Relaxed structures from a DFT study of an N vacancy in a stack of amorphous HfO2 between TaN(001) electrodes with 4.8 more O per nm²

They can include metastable forms and reference structures, such as a clean host or a free molecule. Learned potentials proposed many of the starting structures, and made any amorphous part.

A periodic cell (Hf57N65O126Ta65), relaxed in r2SCAN:
313
Lattice="11.2093 0 0 0 11.2093 0 -0.2153 0.2225 28.7962" pbc="T T T"
Ta 10.709 0.141 0.025
Ta 7.05 6.274 0.032
Ta 3.606 1.131 0.058
N 5.774 1.327 0.056
Ta 7.834 1.903 0.087
Ta 0.996 2.777 0.122
Ta 5.463 3.581 0.088
Ta 9.662 4.27 0.137
Ta 1.895 9.756 0.099
N 4.083 10.153 0.122
N 8.302 10.789 0.103
N 3.216 3.232 0.193
N 0.538 4.896 0.23
N 4.97 5.715 0.173
N 9.209 6.583 0.23
N 6.771 8.355 0.2
N 10.958 9.228 0.171
N 2.279 7.624 0.269
N 2.778 5.412 1.576
N 0.148 7.072 2.035
N 6.135 10.39 2.019
Ta 1.541 0.502 2.096
N 3.647 1.237 2.145
Ta 10.226 2.346 2.081
Ta 7.56 3.917 2.068
N 4.504 7.971 2.113
N 8.906 8.751 2.093
N 6.994 6.078 2.235
Ta 5.854 1.332 2.329
N 8.063 1.754 2.281
Ta 3.13 3.458 2.331
N 5.365 3.558 2.315
Ta 11.103 9.218 2.342
Ta 4.003 10.211 2.265
Ta 8.236 10.769 2.267
N 10.514 0.104 2.353
N 1.113 2.747 2.385
N 9.743 4.468 2.429
Ta 0.754 4.989 2.37
Ta 4.784 5.731 2.394
Ta 9.15 6.635 2.377
Ta 2.368 7.327 2.379
Ta 6.729 8.317 2.359
N 1.989 9.511 2.361
N 1.573 0.637 4.322
Ta 3.739 0.896 4.266
N 10.069 2.203 4.312
N 7.475 4.01 4.328
Ta 0.332 6.951 4.289
Ta 4.505 7.795 4.349
Ta 7.22 6.272 4.403
Ta 8.73 8.616 4.411
Ta 6.276 10.601 4.357
N 8.489 10.853 4.404
Ta 7.906 1.837 4.455
N 3.119 3.055 4.506
Ta 5.23 3.685 4.529
Ta 2.815 5.306 4.539
N 9.434 6.51 4.538
N 10.894 9.049 4.482
Ta 10.624 0.103 4.604
N 5.75 1.555 4.593
N 2.388 7.568 4.621
N 6.555 8.42 4.634
Ta 1.803 9.736 4.6
N 4.078 9.986 4.571
Ta 0.977 2.65 4.66
Ta 9.696 4.363 4.692
N 0.637 4.837 4.711
N 5.045 5.79 4.697
N 3.513 0.946 6.508
N 6.295 10.573 6.55
Ta 1.407 0.622 6.631
N 7.874 1.786 6.605
Ta 10.101 2.41 6.627
Ta 7.74 4 6.58
N 7.148 6.177 6.632
N 0.173 7.16 6.568
N 4.425 7.945 6.626
N 8.794 8.734 6.636
Ta 10.938 9.344 6.636
Ta 8.51 10.85 6.598
Ta 3.347 3.089 6.7
N 5.537 3.681 6.686
N 2.869 5.246 6.745
Ta 9.3 6.674 6.708
Ta 5.629 1.462 6.806
Ta 2.293 7.352 6.819
N 1.955 9.607 6.766
N 1.107 2.796 6.852
Ta 6.581 8.363 6.854
Ta 4.147 10.112 6.862
N 10.516 0.269 7.018
N 9.804 4.562 7.023
Ta 0.667 5.045 6.978
Ta 5.001 5.823 6.971
Ta 8.05 2.103 8.735
N 8.402 10.84 8.704
N 1.553 0.612 8.804
Ta 3.789 0.957 8.846
N 10.095 2.372 8.77
N 3.237 3.089 8.842
N 7.65 4.126 8.776
N 9.272 6.781 8.841
Ta 6.288 10.369 8.801
Ta 5.372 3.675 8.898
Ta 7.132 6.198 8.882
Ta 0.366 7.008 8.908
N 2.512 7.493 8.936
Ta 4.599 7.862 8.948
N 10.998 9.146 8.861
N 5.968 1.473 8.971
Ta 2.889 5.176 9.029
Ta 2.038 9.728 8.952
N 6.905 8.339 9.054
N 4.152 9.971 9.126
N 0.798 4.682 9.198
Ta 10.467 11.13 9.172
N 4.981 5.768 9.262
Ta 9.893 4.653 9.354
Ta 0.792 2.486 9.554
Ta 8.837 8.749 9.64
O 11.097 0.946 10.717
O 7.982 2.223 10.722
O 6.243 10.563 10.797
O 4.054 0.867 10.942
O 5.227 3.509 10.872
O 7.134 5.909 10.867
O 9.511 10.25 10.858
O 10.65 3.444 11.047
O 2.915 5.058 11.002
O 0.737 7.13 11.005
O 2.202 9.693 10.959
O 9.766 5.602 11.055
O 4.669 7.894 11.065
O 1.82 2.352 11.196
Hf 6.114 1.366 11.308
O 8.484 8.127 11.418
Hf 5.223 5.912 11.558
Hf 4.29 9.967 11.611
Hf 0.693 5.223 11.922
Hf 3.49 3.096 12.242
Hf 0.857 0.895 12.507
Hf 8.972 2.68 12.453
Hf 8.593 6.304 12.509
Hf 1.35 8.483 12.49
O 0.229 10.192 12.69
O 7.603 1.132 12.815
Hf 9.371 9.589 12.788
O 7.927 4.33 12.937
O 5.247 2.315 13.01
O 4.419 4.84 13.11
O 6.483 6.639 13.072
O 5.325 10.885 13.067
O 1.897 4.066 13.208
O 10.353 7.886 13.17
O 1.628 6.561 13.344
O 3.202 9.15 13.251
O 2.632 1.325 13.352
O 10.609 1.876 13.382
O 10.538 5.335 13.459
O 7.749 8.934 14.108
Hf 6.092 1.018 14.254
O 9.454 10.804 14.415
Hf 3.019 5.207 14.559
O 4.273 6.966 14.646
O 8.58 2.643 14.666
O 8.469 6.253 14.782
Hf -0.103 6.744 14.84
Hf 6.317 7.56 14.811
O 1.213 8.587 14.798
Hf 7.469 4.317 14.969
O 0.714 0.425 15.116
O 3.352 3.189 15.139
Hf 3.297 8.551 15.333
Hf 2.599 1.18 15.364
Hf 9.999 1.407 15.412
O 4.526 0.689 15.573
O 5.207 9.219 15.674
O 7.124 0.163 15.774
O 1.655 6.2 15.845
O 6.164 3.036 15.871
O 10.066 8.348 15.865
Hf 8.383 9.764 15.906
O 6.33 5.891 16.069
Hf 0.414 9.826 16.16
O -0.072 2.839 16.255
O 2.567 10.303 16.462
O 7.404 8.093 16.65
O 10.541 5.73 16.701
O 8.411 4.337 16.836
O 3.767 5.131 16.752
O 9.925 10.844 16.818
Hf 4.357 3.214 16.94
Hf 8.628 6.474 16.892
Hf 5.525 10.764 17.049
O 2.706 1.975 17.229
O 3.536 7.659 17.237
O 8.99 1.82 17.464
Hf 10.393 3.893 17.668
O 5.452 1.58 17.837
Hf 2.137 6.206 17.842
Hf 5.276 6.394 17.848
O 0.885 8.86 17.881
O 7.254 10.201 17.927
Hf 7.255 2.764 18.048
O 0.818 0.46 18.121
O 1.268 4.326 18.384
O 5.751 4.27 18.376
O 9.463 7.58 18.386
O 7.354 6.298 18.634
Hf 10.068 0.444 18.736
Hf 2.327 10.28 18.716
O 4.474 10.609 18.795
Hf 1.713 2.286 18.941
O 10.892 2.429 19.149
O 5.638 8.079 19.104
Hf 7.675 8.529 19.072
O 3.667 3.078 19.211
O 3.764 5.916 19.159
O 8.546 3.718 19.319
O 1.012 6.773 19.504
O 9.389 9.849 19.451
Hf 10.908 8.392 19.574
Hf 4.723 1.319 19.82
O 6.806 1.662 19.796
O 2.688 0.801 19.96
O 0.743 10.094 20.104
O 2.94 8.985 20.15
O 10.332 5.015 20.326
O 9.186 1.178 20.419
Hf 4.541 4.494 20.377
Hf 8.229 5.43 20.393
O 8.473 7.399 20.75
Hf 4.857 9.071 20.783
O 7.062 9.486 20.943
Hf 10.037 2.946 20.99
Hf 1.106 5.402 21.059
O 6.359 4.921 21.22
Hf 7.495 0.381 21.277
O 1 3.209 21.278
O 5.324 11.283 21.348
O 4.877 2.731 21.5
O 3.103 5.017 21.648
O 10.898 8.416 21.716
O 4.816 7.416 21.831
Hf 1.702 9.524 21.87
O 8.595 4.166 22.111
O 1.917 7.223 22.119
Hf 8.63 8.616 22.376
O 3.607 9.921 22.398
O 8.939 10.63 22.409
O 0.877 11.241 22.615
O 7.217 1.694 22.712
O 10.388 1.922 22.672
Hf 6.314 3.513 22.836
O 0.136 5.371 22.776
Hf 3.726 6.43 23.145
O 9.355 6.891 23.174
Hf 4.448 0.296 23.307
Hf 1.074 2.359 23.288
Hf 0.309 7.373 23.505
Hf 10.382 11.13 23.716
O 2.83 1.385 23.9
O 4.817 4.73 23.867
Hf 9.425 4.907 23.851
O 7.415 8.432 24.008
O 1.492 9.021 24.027
O 6.233 10.843 24.006
O 10.056 9.069 24.198
O 5.285 2.144 24.337
O 2.115 3.802 24.331
O 7.567 3.492 24.549
O 4.545 7.935 24.532
O 10.75 3.564 24.642
O 2.145 6.605 24.614
O 9.046 1.012 24.808
O 0.49 1.137 24.976
Hf 7.105 1.333 25.045
O 8.077 5.848 25.005
O 3.773 10.429 25.007
O 10.681 6.272 25.09
Hf 8.95 7.667 25.321
Hf 6.043 9.279 25.299
Hf 3.91 3.418 25.372
Hf 2.846 8.425 25.514
Hf 2.252 0.379 25.75
Hf 0.975 4.901 25.678
Hf 10.047 2.268 26.293
Hf 7.35 4.51 26.402
O 7.818 8.953 26.525
O 6.321 11.174 26.512
O 2.851 4.717 26.59
O 3.358 1.715 26.675
O 7.798 2.254 26.785
O 5.37 3.802 26.769
O 9.377 4.346 26.831
O 1.895 9.864 26.793
O 0.622 3.215 26.901
O 10.313 0.359 26.953
O 6.744 6.406 26.963
O 1.017 6.505 27.088
O 3.486 7.239 27.084
O 10.013 7.997 27.061
O 5.041 9.117 27.077
Ta 2.59 5.824 28.287
Ta 5.962 10.586 28.347
Ta 8.67 8.919 28.374
N 1.335 0.936 28.593
N 9.79 2.397 28.638
N 7.316 4.327 28.633
Ta -0.061 7.264 28.601
Ta 4.317 8.117 28.692
